Relaxed surfaces of K3TlTe2O6 (P-3)

Miller indices refer to the conventional cell with roughly a = 6.4 Å, c = 7.2 Å. A slab's termination, or an adsorbate's site, needn't be the most stable one. Unless it was free, the lattice is the bulk crystal's, which may come from another functional.

A (10-10) slab (12 K, 24 O, 8 Te and 4 Tl atoms), relaxed in r2SCAN+rVV10 with the first 20 atoms held:
48
Lattice="6.9605 0 0 0 12.5473 0 0 0 26.4263" pbc="T T F"
Te 0.884 0 11.402
K 4.257 0 11.402
Te 0.884 6.274 11.402
K 4.257 6.274 11.402
O 1.755 1.633 11.639
O 1.755 7.906 11.639
O 1.755 5.252 12.697
O 1.755 11.526 12.697
K 0 3.137 13.213
Tl 3.48 3.137 13.213
K 0 9.41 13.213
Tl 3.48 9.41 13.213
O 5.206 1.021 13.729
O 5.206 7.295 13.729
O 5.206 4.641 14.787
O 5.206 10.915 14.787
K 2.703 0 15.024
Te 6.077 0 15.024
K 2.703 6.274 15.024
Te 6.077 6.274 15.024
Tl 3.266 0.044 7.928
K 6.457 6.257 8.054
O 5.048 4.221 8.481
O 4.548 10.654 8.518
O 4.651 1.527 9.339
O 5.152 8.022 9.446
Te 5.913 9.724 9.384
Te 5.82 2.96 9.583
K 2.576 9.323 9.64
K 2.57 3.29 9.679
O 1.628 5.722 9.789
O 1.832 11.914 9.91
O 5.628 10.279 11.126
O 5.163 3.6 11.219
O 1.797 8.948 15.207
O 1.332 2.268 15.301
O 5.129 0.633 16.516
O 5.333 6.826 16.637
K 4.391 9.258 16.747
K 4.384 3.225 16.786
Te 1.141 9.588 16.843
Te 1.047 2.824 17.043
O 1.808 4.525 16.981
O 2.309 11.02 17.088
O 2.413 1.893 17.908
O 1.912 8.327 17.945
K 0.503 6.29 18.372
Tl 3.695 12.504 18.498

A (10-10) slab (18 K, 36 O, 12 Te and 6 Tl atoms), relaxed in r2SCAN+rVV10 with the first 32 atoms held:
72
Lattice="6.9605 0 0 0 12.5473 0 0 0 31.8594" pbc="T T F"
O 1.755 5.252 12.697
O 1.755 11.526 12.697
K 0 3.137 13.213
Tl 3.48 3.137 13.213
K 0 9.41 13.213
Tl 3.48 9.41 13.213
O 5.206 1.021 13.729
O 5.206 7.295 13.729
O 5.206 4.641 14.787
O 5.206 10.915 14.787
K 2.703 0 15.024
Te 6.077 0 15.024
K 2.703 6.274 15.024
Te 6.077 6.274 15.024
O 1.755 2.526 15.303
O 1.755 8.799 15.303
O 5.206 0.611 16.556
O 5.206 6.885 16.556
Te 0.884 3.137 16.835
K 4.257 3.137 16.835
Te 0.884 9.41 16.835
K 4.257 9.41 16.835
O 1.755 4.769 17.072
O 1.755 11.043 17.072
O 1.755 2.115 18.131
O 1.755 8.389 18.131
K 0 0 18.646
Tl 3.48 0 18.646
K 0 6.274 18.646
Tl 3.48 6.274 18.646
O 5.206 4.158 19.162
O 5.206 10.432 19.162
Tl 3.489 0.102 7.971
K 6.421 6.159 7.986
O 4.984 4.113 8.414
O 4.677 10.626 8.514
O 5.135 7.934 9.328
Te 5.91 9.62 9.478
O 4.714 1.52 9.57
Te 5.868 2.989 9.583
K 2.615 9.292 9.612
K 2.598 3.358 9.747
O 1.389 5.708 9.843
O 2.064 11.903 9.908
O 5.322 3.783 11.184
O 5.377 10.036 11.208
K 4.201 6.315 11.333
Te 0.98 12.51 11.306
Te 0.768 6.304 11.497
K 4.293 12.437 11.539
O 1.722 1.641 11.628
O 1.737 7.897 11.648
O 5.224 1.514 20.212
O 5.238 7.769 20.231
K 2.667 9.521 20.321
Te 6.193 3.106 20.363
K 2.759 3.096 20.526
Te 5.98 9.448 20.553
O 1.638 5.627 20.676
O 1.584 11.922 20.652
O 5.571 3.703 22.016
O 4.897 10.055 21.951
K 4.363 6.053 22.112
K 4.345 0.119 22.247
Te 1.093 6.421 22.277
O 2.247 7.891 22.289
Te 1.051 12.338 22.382
O 1.825 1.476 22.532
O 2.283 11.332 23.345
O 1.977 5.297 23.446
K 0.539 3.252 23.873
Tl 3.472 9.309 23.888
